Relaxed structures from a DFT study of the aqueous cleavage of the Si-H bond of Si(OSiH3)(SiH3)2-H (a cluster model of silicon's native oxide) by water; 3 further explicit waters

They can include metastable forms and fragments. Learned potentials proposed many of the starting structures.

The reactants' complex (18 H, 5 O and 4 Si atoms, singlet), relaxed in B3LYP-D4 in a continuum of water:
27
pbc="F F F"
Si 0.749 -3.525 0.011
O 0.777 -1.881 0.236
Si 1.484 -0.799 1.302
Si 3.185 0.369 0.178
Si -0.169 0.633 2.162
H 2.079 -1.585 2.421
O -0.167 2.115 -1.974
O -2.539 2.874 -0.814
O -3.17 0.226 -0.391
O -0.846 -0.512 -1.687
H 0.357 -4.194 1.274
H -0.242 -3.803 -1.052
H 2.092 -3.997 -0.403
H 2.603 1.206 -0.904
H 4.164 -0.575 -0.425
H 3.896 1.257 1.136
H 0.413 1.398 3.298
H -1.335 -0.148 2.652
H -0.629 1.594 1.129
H -0.312 1.139 -1.872
H 0.63 2.306 -1.457
H -1.642 2.7 -1.197
H -2.371 3.331 0.024
H -3.983 0.02 -0.876
H -3.037 1.2 -0.509
H -1.697 -0.349 -1.214
H -0.289 -0.999 -1.05

The products' complex (18 H, 5 O and 4 Si atoms, singlet), relaxed in B3LYP-D4 in a continuum of water:
27
pbc="F F F"
Si 1.954 -0.876 1.022
O 1.254 0.555 0.6
Si 0.262 1.325 -0.475
Si 1.505 1.915 -2.382
Si -0.703 3.129 0.689
H -0.741 -0.299 3.433
O -1.408 -3.355 0.122
O -0.903 0.277 -1.014
O -2.443 -0.907 0.793
O -0.172 -2.198 -2.054
H 2.679 -1.448 -0.14
H 2.905 -0.607 2.124
H 0.922 -1.838 1.473
H 0.648 2.614 -3.376
H 2.624 2.82 -2.007
H 2.076 0.697 -3.019
H -1.543 3.948 -0.226
H -1.56 2.632 1.8
H 0.355 4.002 1.263
H -0.74 -3.638 0.765
H -0.746 0.396 3.123
H -1.531 -0.11 -0.333
H -0.372 -1.274 -1.78
H -2.103 -1.828 0.652
H -2.124 -0.653 1.674
H -0.891 -3.03 -0.656
H 0.796 -2.25 -2.072

An intermediate (18 H, 5 O and 4 Si atoms, singlet), relaxed in B3LYP-D4 in a continuum of water:
27
pbc="F F F"
Si 0.4 -0.147 -3.104
O 0.576 -0.289 -1.489
Si 0.402 0.804 0.052
Si 1.291 2.758 -0.909
Si -1.918 0.406 -0.067
H 1.345 -0.139 0.705
O 0.418 -2.683 -0.348
O 0.059 -2.583 2.143
O 0.289 1.628 1.719
O -0.34 -0.391 3.239
H -0.201 -1.395 -3.651
H 1.707 0.061 -3.785
H -0.484 0.99 -3.478
H 2.597 3.101 -0.274
H 0.39 3.923 -0.666
H 1.532 2.697 -2.379
H -2.736 1.274 0.832
H -2.236 -1.003 0.31
H -2.45 0.592 -1.448
H -0.329 -3.146 -0.758
H 0.484 -1.802 -0.824
H 0.2 -2.571 1.101
H -0.111 -1.612 2.569
H 0.864 -2.952 2.547
H -0.356 2.348 1.785
H -0.115 0.441 2.698
H -1.276 -0.31 3.482

A reactant or product on its own (10 H, 2 O and 4 Si atoms, singlet), relaxed in B3LYP-D4 in a continuum of water:
16
pbc="F F F"
O 1.835 -0.518 0.989
Si 0.522 0.165 0.232
Si 0.935 -0.16 -2.062
Si 0.239 2.407 0.884
O -0.864 -0.613 0.672
Si -1.834 -1.936 0.521
H 1.948 -0.393 1.944
H -0.222 0.324 -2.86
H 2.146 0.598 -2.476
H 1.149 -1.601 -2.36
H 1.43 3.215 0.508
H 0.049 2.498 2.357
H -0.956 2.988 0.215
H -3.223 -1.529 0.833
H -1.396 -2.989 1.469
H -1.759 -2.456 -0.867
